Relaxed structures from a DFT study of an O vacancy near the interface of amorphous HfO2 on amorphous SiO2

They can include metastable forms and reference structures, such as a clean host or a free molecule. Learned potentials proposed many of the starting structures, and made any amorphous part.

A reaction's end (H2Hf40O149Si35), relaxed in r2SCAN:
226
Lattice="11 0 0 0 11 0 0 0 24.3671" pbc="T T T"
O 7.034 3.712 0.065
Hf 8.039 7.367 0.148
Si 7.987 2.392 0.181
Hf 3.321 10.769 0.225
O 1.207 3.28 0.561
O 0.814 8.741 0.578
O 7.016 1.276 0.917
Hf 4.334 7.601 0.906
O 9.299 2.816 1.081
Hf 10.594 4.62 1.149
O 6.245 8.019 1.218
O 1.644 0.279 1.27
O 9.044 8.735 1.386
Hf 10.819 10.418 1.38
O 8.713 5.856 1.506
Hf 7.255 10.099 1.47
O 3.99 0.901 1.869
O 3.445 9.287 1.877
O 9.002 0.155 1.975
Hf 2.236 2.115 2.063
O 0.653 5.877 2.274
O 4.16 3.388 2.527
O 3.449 6.71 2.481
Hf 5.65 1.964 2.703
O 0.156 1.412 2.894
O 5.838 10.801 2.928
O 7.369 3.027 2.98
O 0.194 9.149 2.996
Hf 9.228 1.889 3.102
O 9.812 4.132 3.227
Hf 7.897 4.987 3.229
Hf 1.631 7.648 3.204
O 7.531 9.121 3.28
O 1.521 3.472 3.406
Hf 9.332 8.281 3.385
Hf 3.727 10.465 3.501
Hf 3.999 5.09 3.694
O 5.973 5.505 3.663
O 2.539 1.016 3.915
Hf 0.386 5 4.32
O 8.358 6.672 4.345
O 8.16 0.592 4.356
O 10.927 7.118 4.388
O 2.729 8.774 4.466
O 5.331 1.695 4.63
O 2.189 5.987 4.591
Hf 6.679 10.069 4.843
Hf 1.11 1.981 4.978
O 9.988 2.31 5.157
O 4.691 10.153 5.21
O 3.851 3.88 5.334
O 9.257 9.104 5.284
O 7.644 4.425 5.453
O 6.151 8.147 5.452
O 0.271 0.157 5.633
O 4.466 6.276 5.599
Hf 6.529 6.205 5.741
O 1.247 3.875 5.822
O 10.172 5.306 6.003
Hf 9.188 0.339 6.069
Hf 4.106 8.349 6.135
Hf 9.815 7.311 6.181
Hf 4.43 2.19 6.341
O 2.402 1.619 6.609
Hf 9.098 3.609 6.559
Hf 2.718 5.146 6.607
O 7.3 10.624 6.694
O 8.358 1.829 7.144
O 8.078 6.799 7.087
O 0.405 8.049 7.171
Hf 0.839 10.082 7.165
O 2.778 9.694 7.325
O 3.088 7.017 7.444
O 4.872 0.535 7.517
O 5.895 2.866 7.591
O 9.826 10.303 7.745
O 3.39 3.672 7.947
O 5.072 8.7 7.888
O 0.001 3.005 8.009
O 1.182 5.514 8.043
O 5.826 5.748 8.039
Hf 6.757 0.945 8.216
O 8.821 4.248 8.45
Hf 1.819 2.202 8.509
O 0.919 0.388 8.682
Hf 1.633 7.415 8.834
Hf 7.764 5.994 8.943
Hf 4.015 10.318 8.939
Hf 5.102 3.976 9.237
Hf 10.813 4.577 9.257
Hf 4.895 7.351 9.357
O 3.331 1.247 9.5
O 9.69 6.379 9.54
O 8.421 1.051 9.637
O 6.068 10.409 9.568
O 3.175 8.471 9.665
O 0.368 8.874 9.7
Hf 10.105 10.715 9.731
O 6.925 7.547 9.847
O 3.839 5.737 9.913
O 5.954 2.155 10.046
O 6.881 4.569 10.174
O 1.38 3.499 10.277
O 1.149 6.263 10.519
Hf 7.956 2.827 10.582
O 9.033 9.225 10.675
O 9.825 3.596 10.888
O 3.99 3.598 11.008
Hf 10.385 7.619 11.039
Hf 7.045 9.348 11.001
O 10.844 0.853 11.12
O 5.114 8.305 11.308
O 3.884 10.553 11.27
Hf 4.194 1.629 11.394
Hf 2.609 5.039 11.448
Hf 0.283 2.552 11.901
H 10.567 5.626 11.886
H 9.865 5.871 12.124
O 7.292 10.924 12.126
Si 4.184 9.286 12.226
O 2.368 1.834 12.338
O 7.814 2.443 12.461
O 0.389 7.925 12.671
O 5.395 1.565 12.941
O 1.066 4.316 12.98
O 3.487 5.933 12.968
O 7.295 8.303 12.98
Si 6.962 1.188 13.063
O 2.946 8.673 13.062
Si 8.551 7.218 13.228
O 5.217 9.746 13.424
O 0.331 1.87 13.786
Si 1.864 1.404 13.856
O 7.831 5.953 14.026
O 2.006 10.839 14.058
O 9.678 4.166 14.243
Si 0.076 7.653 14.227
Si 6.186 8.679 14.158
Si 4.329 6.066 14.332
Si 0.27 4.568 14.427
O 5.399 7.301 14.38
O 9.485 7.913 14.425
Si 2.36 9.334 14.435
O 5.051 4.626 14.547
O 7.431 0.895 14.58
O 0.43 6.15 14.666
O 2.813 2.181 14.885
Si 8.428 4.85 15.057
O 1.048 8.637 15.05
O 7.035 9.378 15.343
O 3.476 9.312 15.604
O 7.237 3.895 15.651
O 3.482 6.334 15.709
O 0.721 3.879 15.814
Si 7.654 10.85 15.77
Si 5.626 3.955 15.911
O 4.985 2.496 16.24
O 9.202 10.916 16.275
Si 3.439 2.033 16.367
O 9.12 5.528 16.355
O 3.168 0.545 16.903
O 0.332 1.433 16.86
O 6.806 0.297 17.064
Si 0.924 2.95 17.115
Si 3.392 9.971 17.077
O 5.092 4.87 17.162
Si 4.231 6.258 17.155
O 2.53 2.943 17.359
O 5.363 7.391 17.395
Si 10.026 0.662 17.464
O 4.761 9.837 17.849
Si 8.947 5.745 17.936
O 2.345 9.138 17.985
O 7.638 6.572 18.243
Si 6.184 10.398 18.232
O 9.173 1.814 18.253
O 3.131 6.55 18.311
O 0.194 3.478 18.469
O 10.217 6.558 18.497
Si 6.459 7.558 18.578
O 7.054 9.068 18.559
O 10.396 10.581 18.616
O 8.738 4.346 18.709
Si 2.598 7.92 19.036
Si 9.714 3.124 19.053
O 6.004 0.303 19.533
O 1.224 7.594 19.752
Si 10.68 7.229 19.883
O 5.878 7.155 20.04
Si 9.908 10.205 20.119
O 3.623 8.414 20.206
O 9.877 8.596 20.238
O 8.441 10.785 20.458
Si 7.047 0.547 20.716
O 9.696 2.919 20.675
O 7.233 2.135 20.811
O 10.481 6.166 21.099
Si 4.712 7.587 21.077
O 10.928 10.889 21.182
Si 8.386 2.9 21.636
O 3.939 6.306 21.697
O 7.83 4.367 22.009
O 6.357 0.014 22.066
O 5.409 8.532 22.221
Si 0.436 0.341 22.639
O 0.997 1.879 22.594
O 5.207 4.244 22.645
O 1.026 7.517 22.635
Si 10.658 6.585 22.659
O 2.597 4.127 22.767
Si 3.88 5.16 22.859
O 8.567 2.085 23.046
Si 6.141 9.746 23.009
O 1.739 10.294 22.965
Si 6.69 4.654 23.139
O 9.413 7.453 23.141
Si 1.977 2.817 23.506
O 6.76 6.186 23.56
Si 1.596 8.687 23.557
O 10.764 5.337 23.699
O 7.508 9.346 23.782
O 10.449 0.044 23.855
O 3.195 8.619 23.85
O 3.107 1.811 24.1
O 3.93 5.925 24.275
O 5.275 10.268 24.299

A reaction's end (H2Hf40O149Si35), relaxed in r2SCAN:
226
Lattice="11 0 0 0 11 0 0 0 24.3671" pbc="T T T"
O 7.062 3.65 0.108
Si 8.046 2.339 0.192
Hf 8.074 7.343 0.16
Hf 3.292 10.713 0.256
O 0.821 8.616 0.483
O 1.23 3.266 0.561
O 7.085 1.193 0.9
Hf 4.369 7.581 0.931
O 9.368 2.784 1.065
Hf 10.641 4.636 1.141
O 1.572 0.23 1.302
O 8.762 5.719 1.324
O 6.29 8.012 1.282
Hf 10.816 10.217 1.257
O 9.083 8.667 1.452
Hf 7.347 10.065 1.518
O 3.984 0.83 1.863
O 3.425 9.24 1.889
O 9.149 0.152 1.983
Hf 2.268 2.115 2.065
O 0.627 5.933 2.315
O 4.219 3.29 2.398
O 3.441 6.683 2.473
Hf 5.706 1.9 2.627
O 7.443 2.917 2.908
O 5.874 10.776 2.89
O 0.316 1.689 3.008
Hf 7.862 4.902 3.011
O 0.263 9.104 2.99
Hf 9.342 1.903 3.106
O 9.846 4.156 3.206
Hf 1.689 7.629 3.269
O 1.824 3.673 3.369
O 5.913 5.405 3.425
O 7.678 9.247 3.372
Hf 3.727 10.455 3.513
Hf 3.892 4.943 3.566
Hf 9.424 8.29 3.557
O 2.623 1.062 3.942
O 8.266 6.644 4.024
Hf 0.388 5.053 4.348
O 8.293 0.617 4.388
O 10.967 7.114 4.539
O 2.787 8.796 4.497
O 5.476 1.69 4.591
O 2.235 6.02 4.621
Hf 6.709 10.212 4.847
Hf 1.178 2.061 4.987
O 10.036 2.396 5.188
O 7.599 4.42 5.249
O 4.717 10.246 5.207
O 3.955 3.909 5.302
O 6.181 8.275 5.335
Hf 6.605 6.32 5.364
O 9.354 8.996 5.472
O 0.347 0.227 5.62
O 4.581 6.324 5.596
O 1.318 3.931 5.803
O 10.149 5.3 6.037
Hf 9.292 0.373 6.118
Hf 4.203 8.407 6.142
Hf 4.528 2.207 6.277
Hf 8.965 3.67 6.455
Hf 9.925 7.279 6.541
O 2.504 1.674 6.596
Hf 2.845 5.216 6.579
O 7.396 10.647 6.712
O 7.9 6.692 6.932
Hf 1.013 10.132 7.119
O 8.453 1.852 7.18
O 0.693 8.132 7.169
O 2.957 9.847 7.195
O 4.984 0.607 7.484
O 6.028 2.894 7.532
O 3.232 7.06 7.503
O 9.98 10.337 7.763
O 3.494 3.729 7.921
O 5.157 8.763 7.904
O 0.083 2.99 8.015
O 1.308 5.512 7.982
Hf 6.854 0.963 8.216
O 8.852 4.322 8.377
O 5.681 5.75 8.393
Hf 1.9 2.266 8.485
O 9.864 6.769 8.622
O 1.113 0.37 8.707
Hf 7.777 6.051 8.924
Hf 1.726 7.359 8.916
Hf 4.048 10.431 8.893
Hf 10.806 4.635 9.102
Hf 5.225 3.895 9.175
Hf 4.843 7.418 9.335
O 3.471 1.398 9.48
O 3.142 8.705 9.575
O 6.103 10.47 9.563
O 8.498 1.013 9.652
Hf 10.214 10.693 9.738
O 6.912 7.61 9.837
O 0.396 8.832 9.754
O 6.04 2.144 10.046
O 3.314 6.197 10.037
O 6.99 4.508 10.146
O 1.429 3.538 10.246
O 0.756 6.131 10.458
Hf 8.04 2.811 10.588
H 8.918 6.068 10.564
O 9 9.225 10.637
Hf 10.225 7.555 10.748
O 9.871 3.646 10.795
O 4.05 3.789 10.922
Hf 7.004 9.393 10.961
O 10.923 0.877 11.096
O 5.075 8.399 11.278
O 3.903 10.7 11.27
Hf 4.218 1.77 11.388
Hf 2.502 5.07 11.439
Hf 0.295 2.62 11.823
Si 4.124 9.382 12.169
O 7.281 10.871 12.212
O 2.407 2.013 12.338
H 8.849 6.561 12.342
O 7.921 2.391 12.467
O 0.058 7.773 12.507
O 5.448 1.659 12.906
O 0.912 4.391 12.942
O 2.845 8.735 12.925
O 3.385 5.867 13.043
O 7.189 8.213 13.042
Si 6.989 1.198 13.072
O 5.111 9.782 13.431
Si 8.297 7.134 13.58
O 0.314 1.925 13.721
Si 1.852 1.498 13.816
O 2.044 10.929 13.95
Si 10.969 7.642 14.101
O 9.548 4.222 14.244
Si 6.042 8.702 14.172
Si 2.279 9.4 14.308
Si 0.157 4.607 14.398
Si 4.237 6.03 14.392
O 7.615 5.953 14.428
O 5.237 7.335 14.407
O 9.398 7.906 14.466
O 7.37 0.929 14.618
O 5.031 4.625 14.633
O 0.345 6.19 14.662
O 0.908 8.732 14.801
O 2.764 2.238 14.9
Si 8.354 4.739 15.234
O 6.932 9.402 15.335
O 3.321 9.293 15.541
O 7.169 3.773 15.793
O 0.644 3.901 15.768
O 3.395 6.266 15.777
Si 7.599 10.858 15.779
Si 5.55 3.905 15.998
O 9.159 10.901 16.249
O 4.887 2.453 16.315
Si 3.329 2.019 16.395
O 9.169 5.314 16.495
O 0.233 1.471 16.822
O 3.007 0.518 16.875
Si 3.313 9.95 17.02
O 6.822 0.304 17.116
Si 0.82 2.986 17.083
O 5.027 4.827 17.247
Si 4.143 6.198 17.22
Si 9.951 0.679 17.442
O 2.42 2.944 17.37
O 5.239 7.371 17.449
O 4.737 9.888 17.696
Si 8.897 5.709 18.028
O 2.353 9.08 17.981
O 7.569 6.563 18.108
O 9.095 1.834 18.233
Si 6.13 10.388 18.23
O 0.082 3.522 18.43
O 3.045 6.471 18.378
O 10.145 6.579 18.534
Si 6.399 7.519 18.57
O 6.963 9.038 18.566
O 10.346 10.599 18.588
O 8.649 4.369 18.888
Si 9.641 3.117 19.077
Si 2.577 7.883 19.064
O 5.938 0.257 19.558
O 1.179 7.636 19.764
Si 10.642 7.249 19.906
O 5.893 7.077 20.047
Si 9.884 10.22 20.099
O 3.642 8.357 20.208
O 9.833 8.614 20.245
O 8.418 10.801 20.436
Si 7.007 0.525 20.722
O 9.682 2.837 20.685
O 7.192 2.115 20.831
O 10.446 6.162 21.096
Si 4.736 7.534 21.092
O 10.947 10.889 21.127
Si 8.374 2.85 21.652
O 3.963 6.26 21.721
O 7.852 4.323 22.055
O 6.362 10.977 22.084
O 5.453 8.485 22.215
O 1.073 7.475 22.541
Si 0.455 0.296 22.599
O 1.008 1.838 22.599
O 5.237 4.203 22.692
Si 10.696 6.559 22.651
O 2.634 4.077 22.779
Si 3.907 5.119 22.892
O 1.759 10.245 22.932
O 8.58 2.026 23.047
Si 6.147 9.711 23.032
Si 6.717 4.613 23.189
O 9.469 7.436 23.174
Si 1.987 2.778 23.515
Si 1.644 8.622 23.486
O 6.777 6.149 23.601
O 10.863 5.316 23.675
O 3.223 8.565 23.841
O 7.52 9.324 23.812
O 10.44 10.946 23.776
O 3.092 1.756 24.127
O 3.958 5.896 24.302
O 5.237 10.212 24.289

A reaction's end (H2Hf40O149Si35), relaxed in r2SCAN:
226
Lattice="11 0 0 0 11 0 0 0 24.3671" pbc="T T T"
O 7.044 3.703 0.061
Hf 8.054 7.361 0.145
Si 7.998 2.384 0.181
Hf 3.337 10.765 0.223
O 1.218 3.268 0.56
O 0.831 8.733 0.585
O 7.027 1.272 0.923
Hf 4.35 7.595 0.902
O 9.311 2.81 1.078
Hf 10.609 4.613 1.147
O 6.261 8.014 1.214
O 1.66 0.272 1.271
O 9.057 8.728 1.387
Hf 10.834 10.414 1.38
O 8.728 5.846 1.5
Hf 7.269 10.095 1.47
O 4.003 0.9 1.87
O 3.464 9.283 1.876
O 9.016 0.151 1.975
Hf 2.247 2.109 2.065
O 0.669 5.871 2.273
O 4.174 3.386 2.527
O 3.463 6.707 2.478
Hf 5.664 1.962 2.703
O 0.17 1.404 2.894
O 5.85 10.8 2.929
O 7.384 3.025 2.979
O 0.209 9.151 2.999
Hf 9.243 1.885 3.101
O 9.828 4.126 3.226
Hf 7.915 4.982 3.222
Hf 1.645 7.647 3.199
O 7.544 9.124 3.283
O 1.533 3.466 3.407
Hf 9.346 8.285 3.387
Hf 3.74 10.462 3.5
Hf 4.016 5.09 3.69
O 5.991 5.505 3.656
O 2.554 1.012 3.919
Hf 0.403 4.998 4.316
O 8.37 6.673 4.338
O 8.178 0.592 4.358
O 10.941 7.118 4.385
O 2.748 8.769 4.462
O 5.35 1.695 4.633
O 2.204 5.985 4.588
Hf 6.692 10.078 4.843
Hf 1.127 1.977 4.985
O 10.007 2.307 5.16
O 4.703 10.159 5.212
O 3.867 3.88 5.332
O 9.274 9.104 5.289
O 7.664 4.426 5.453
O 6.166 8.155 5.451
O 4.486 6.278 5.592
O 0.289 0.155 5.653
Hf 6.548 6.212 5.721
O 1.261 3.874 5.822
O 10.191 5.309 5.996
Hf 9.204 0.342 6.074
Hf 4.122 8.355 6.132
Hf 9.834 7.312 6.18
Hf 4.441 2.189 6.341
O 2.416 1.626 6.618
Hf 9.122 3.614 6.561
Hf 2.734 5.146 6.6
O 7.312 10.633 6.695
O 8.372 1.837 7.145
O 8.09 6.797 7.078
O 0.424 8.044 7.176
Hf 0.851 10.082 7.191
O 2.792 9.702 7.326
O 3.108 7.018 7.436
O 4.885 0.539 7.521
O 5.902 2.868 7.596
O 9.832 10.311 7.756
O 3.402 3.679 7.949
O 5.084 8.707 7.889
O 0.019 3.013 8.027
O 1.204 5.512 8.037
O 5.823 5.755 8.055
Hf 6.768 0.953 8.218
O 8.857 4.27 8.443
Hf 1.83 2.215 8.52
O 0.927 0.402 8.698
Hf 1.66 7.401 8.826
Hf 7.774 5.998 8.935
Hf 4.034 10.324 8.946
Hf 5.106 3.976 9.239
Hf 10.83 4.599 9.277
Hf 4.904 7.35 9.347
O 3.347 1.257 9.508
O 9.698 6.403 9.545
O 8.438 1.069 9.632
O 6.091 10.415 9.568
O 3.184 8.477 9.658
O 0.404 8.891 9.68
Hf 10.113 10.751 9.735
O 6.941 7.554 9.835
O 3.8 5.764 9.921
O 5.963 2.162 10.056
O 6.908 4.549 10.133
O 1.39 3.508 10.294
O 1.083 6.239 10.515
Hf 7.982 2.837 10.585
O 9.064 9.237 10.68
O 9.83 3.665 10.918
O 4.003 3.624 11.024
Hf 10.414 7.653 10.997
Hf 7.062 9.342 11.003
O 10.827 0.898 11.126
O 5.125 8.312 11.284
O 3.913 10.566 11.273
Hf 4.205 1.646 11.402
Hf 2.595 5.051 11.47
Hf 0.279 2.593 11.923
H 5.836 6.128 12.058
O 7.334 10.917 12.121
H 6.121 5.463 12.211
Si 4.213 9.292 12.221
O 2.375 1.857 12.342
O 7.826 2.445 12.461
O 0.443 7.768 12.637
O 5.418 1.546 12.938
O 7.335 8.226 12.931
O 1.053 4.338 12.996
O 3.447 5.926 13.017
O 2.966 8.683 13.039
Si 6.987 1.177 13.06
Si 8.599 7.104 13.159
O 5.277 9.711 13.403
O 0.343 1.877 13.795
Si 1.875 1.406 13.854
O 7.841 5.903 14.021
O 2.015 10.838 14.031
Si 6.248 8.629 14.122
Si 0.096 7.591 14.204
O 9.697 4.142 14.287
Si 4.338 6.053 14.355
O 5.416 7.284 14.38
O 9.505 7.853 14.356
Si 2.36 9.332 14.408
Si 0.283 4.556 14.461
O 7.466 0.878 14.572
O 5.054 4.608 14.566
O 0.461 6.127 14.749
O 2.831 2.159 14.894
O 1.035 8.637 14.988
Si 8.435 4.828 15.075
O 7.099 9.342 15.299
O 3.466 9.296 15.584
O 7.249 3.866 15.664
O 3.519 6.329 15.746
Si 7.694 10.815 15.746
O 0.745 3.846 15.836
Si 5.64 3.927 15.922
O 5.01 2.462 16.238
O 9.238 10.886 16.262
Si 3.464 2.004 16.372
O 9.093 5.545 16.37
O 3.204 0.517 16.911
O 0.367 1.395 16.866
O 6.835 0.25 17.038
Si 0.956 2.911 17.13
Si 3.414 9.94 17.063
O 5.107 4.824 17.185
Si 4.279 6.232 17.183
O 2.561 2.909 17.372
O 5.446 7.331 17.406
Si 10.056 0.625 17.459
O 4.798 9.777 17.807
Si 8.982 5.72 17.959
O 2.372 9.118 17.986
Si 6.209 10.36 18.208
O 9.201 1.773 18.252
O 3.193 6.547 18.345
O 7.705 6.55 18.369
O 0.231 3.425 18.492
O 10.278 6.51 18.497
Si 6.504 7.533 18.614
O 7.088 9.046 18.565
O 10.418 10.542 18.612
O 8.777 4.302 18.695
Si 9.742 3.08 19.057
Si 2.63 7.913 19.051
O 6.02 0.277 19.502
O 1.256 7.579 19.762
Si 10.713 7.202 19.882
O 5.888 7.157 20.067
Si 9.923 10.175 20.114
O 3.64 8.427 20.227
O 9.899 8.565 20.232
O 8.454 10.755 20.45
Si 7.057 0.517 20.694
O 9.707 2.882 20.68
O 7.242 2.105 20.801
O 10.509 6.147 21.104
Si 4.719 7.584 21.097
O 10.937 10.866 21.181
Si 8.39 2.871 21.631
O 3.936 6.301 21.701
O 7.836 4.341 21.999
O 6.358 10.984 22.04
O 5.416 8.509 22.256
Si 0.446 0.328 22.635
O 1.008 1.868 22.591
O 5.218 4.24 22.641
O 1.041 7.51 22.639
Si 10.675 6.576 22.659
O 2.607 4.118 22.769
Si 3.889 5.152 22.86
O 8.567 2.063 23.046
Si 6.155 9.738 23.012
O 1.751 10.286 22.967
Si 6.703 4.643 23.132
O 9.43 7.446 23.138
Si 1.988 2.806 23.503
O 6.785 6.173 23.553
Si 1.609 8.681 23.561
O 10.78 5.33 23.701
O 7.526 9.345 23.783
O 10.462 0.035 23.854
O 3.208 8.616 23.853
O 3.12 1.801 24.094
O 3.946 5.917 24.277
O 5.294 10.272 24.301

A reaction's end (H2Hf40O149Si35), relaxed in r2SCAN:
226
Lattice="11 0 0 0 11 0 0 0 24.3671" pbc="T T T"
O 7.076 3.643 0.109
Si 8.06 2.332 0.194
Hf 8.088 7.336 0.161
Hf 3.306 10.706 0.258
O 0.833 8.609 0.485
O 1.243 3.258 0.563
O 7.098 1.186 0.902
Hf 4.383 7.574 0.932
O 9.382 2.776 1.066
Hf 10.654 4.629 1.143
O 1.586 0.223 1.303
O 8.776 5.712 1.325
O 6.304 8.005 1.283
Hf 10.829 10.211 1.259
O 9.096 8.66 1.454
Hf 7.36 10.058 1.52
O 3.997 0.824 1.865
O 3.439 9.233 1.891
O 9.161 0.144 1.985
Hf 2.28 2.107 2.067
O 0.64 5.926 2.317
O 4.231 3.284 2.401
O 3.454 6.676 2.475
Hf 5.718 1.893 2.629
O 7.456 2.91 2.91
O 5.888 10.77 2.893
O 0.329 1.68 3.009
Hf 7.875 4.894 3.012
O 0.276 9.097 2.991
Hf 9.355 1.896 3.108
O 9.859 4.148 3.208
Hf 1.702 7.622 3.271
O 1.834 3.664 3.372
O 5.927 5.398 3.426
O 7.691 9.239 3.373
Hf 3.741 10.448 3.515
Hf 3.906 4.937 3.569
Hf 9.437 8.282 3.558
O 2.636 1.054 3.944
O 8.279 6.637 4.026
Hf 0.4 5.046 4.349
O 8.307 0.609 4.39
O 10.98 7.107 4.541
O 2.801 8.789 4.499
O 5.487 1.684 4.593
O 2.248 6.013 4.623
Hf 6.723 10.204 4.849
Hf 1.191 2.054 4.989
O 10.049 2.39 5.19
O 4.731 10.239 5.209
O 3.967 3.902 5.304
O 7.612 4.412 5.251
O 6.195 8.268 5.338
Hf 6.618 6.312 5.366
O 9.366 8.99 5.473
O 0.36 0.22 5.622
O 4.594 6.317 5.597
O 1.331 3.925 5.805
O 10.162 5.293 6.039
Hf 9.305 0.366 6.12
Hf 4.216 8.4 6.144
Hf 4.541 2.201 6.279
Hf 8.978 3.664 6.457
Hf 9.938 7.272 6.543
O 2.517 1.668 6.598
Hf 2.857 5.21 6.581
O 7.409 10.64 6.715
O 7.913 6.685 6.934
Hf 1.027 10.125 7.122
O 8.466 1.845 7.181
O 0.706 8.126 7.171
O 2.97 9.84 7.197
O 4.997 0.6 7.486
O 6.041 2.887 7.535
O 3.246 7.054 7.505
O 9.993 10.33 7.765
O 3.507 3.722 7.923
O 5.171 8.756 7.906
O 0.096 2.983 8.018
O 1.321 5.506 7.984
Hf 6.867 0.957 8.218
O 8.865 4.315 8.379
O 5.694 5.744 8.395
Hf 1.913 2.26 8.487
O 9.878 6.763 8.623
O 1.126 0.363 8.71
Hf 7.791 6.044 8.925
Hf 1.739 7.352 8.918
Hf 4.061 10.425 8.895
Hf 10.819 4.629 9.105
Hf 5.239 3.888 9.177
Hf 4.856 7.412 9.337
O 3.484 1.391 9.482
O 3.156 8.699 9.576
O 6.116 10.464 9.565
O 8.511 1.006 9.655
Hf 10.227 10.687 9.74
O 6.927 7.603 9.84
O 0.409 8.825 9.756
O 6.053 2.138 10.048
O 3.328 6.191 10.039
O 7.004 4.501 10.149
O 1.442 3.531 10.249
O 0.769 6.125 10.46
Hf 8.053 2.804 10.59
H 8.936 6.059 10.564
O 9.014 9.219 10.64
Hf 10.238 7.548 10.75
O 9.885 3.639 10.797
O 4.064 3.782 10.924
Hf 7.017 9.386 10.963
O 10.936 0.871 11.098
O 5.088 8.392 11.28
O 3.917 10.694 11.273
Hf 4.231 1.764 11.39
Hf 2.516 5.064 11.441
Hf 0.309 2.614 11.825
Si 4.138 9.376 12.171
O 7.295 10.864 12.214
O 2.421 2.007 12.34
H 8.861 6.555 12.341
O 7.934 2.385 12.469
O 0.073 7.765 12.508
O 5.462 1.652 12.908
O 0.926 4.386 12.943
O 2.858 8.729 12.925
O 3.399 5.862 13.045
O 7.202 8.206 13.044
Si 7.002 1.191 13.074
O 5.125 9.775 13.434
Si 8.31 7.127 13.581
O 0.328 1.921 13.724
Si 1.866 1.492 13.818
O 2.054 10.922 13.949
Si 10.982 7.635 14.103
O 9.562 4.216 14.246
Si 6.056 8.696 14.175
Si 2.291 9.393 14.308
Si 0.171 4.6 14.399
O 7.63 5.947 14.43
Si 4.251 6.024 14.395
O 5.251 7.329 14.411
O 9.411 7.9 14.466
O 7.384 0.923 14.62
O 5.046 4.618 14.635
O 0.359 6.184 14.665
O 0.921 8.726 14.803
O 2.779 2.229 14.903
Si 8.369 4.733 15.235
O 6.948 9.396 15.337
O 3.333 9.288 15.54
O 7.184 3.767 15.795
O 0.659 3.896 15.77
O 3.41 6.26 15.78
Si 7.617 10.851 15.781
Si 5.564 3.898 15.999
O 9.178 10.895 16.247
O 4.902 2.446 16.316
Si 3.344 2.012 16.397
O 9.184 5.308 16.497
O 0.25 1.466 16.824
O 3.021 0.512 16.879
Si 3.329 9.944 17.019
O 6.846 0.297 17.121
Si 0.836 2.98 17.085
O 5.042 4.819 17.249
Si 4.156 6.19 17.224
Si 9.968 0.673 17.443
O 2.435 2.939 17.371
O 5.252 7.363 17.455
O 4.758 9.882 17.684
Si 8.913 5.703 18.029
O 2.373 9.073 17.984
O 7.585 6.558 18.11
O 9.11 1.829 18.232
Si 6.147 10.381 18.231
O 0.097 3.516 18.433
O 3.058 6.462 18.381
O 10.161 6.573 18.535
Si 6.413 7.511 18.575
O 6.976 9.03 18.572
O 10.36 10.593 18.589
O 8.664 4.363 18.89
Si 9.656 3.11 19.078
Si 2.593 7.876 19.066
O 5.949 0.249 19.558
O 1.194 7.633 19.765
Si 10.657 7.244 19.907
O 5.91 7.067 20.052
Si 9.898 10.214 20.1
O 3.66 8.349 20.209
O 9.847 8.608 20.246
O 8.431 10.794 20.434
Si 7.02 0.517 20.722
O 9.694 2.829 20.686
O 7.205 2.107 20.832
O 10.461 6.157 21.097
Si 4.752 7.526 21.095
O 10.959 10.883 21.129
Si 8.387 2.842 21.652
O 3.977 6.252 21.723
O 7.865 4.315 22.056
O 6.374 10.968 22.083
O 5.467 8.476 22.219
O 1.087 7.468 22.543
Si 0.467 0.289 22.601
O 1.021 1.831 22.601
O 5.25 4.196 22.694
Si 10.71 6.552 22.653
O 2.647 4.07 22.781
Si 3.921 5.112 22.893
O 1.771 10.238 22.934
O 8.592 2.018 23.048
Si 6.16 9.704 23.034
Si 6.731 4.606 23.19
O 9.483 7.43 23.175
Si 2 2.77 23.517
Si 1.658 8.615 23.488
O 6.792 6.142 23.602
O 10.876 5.309 23.676
O 3.236 8.559 23.843
O 7.534 9.317 23.814
O 10.453 10.94 23.778
O 3.106 1.749 24.128
O 3.971 5.889 24.303
O 5.251 10.206 24.29
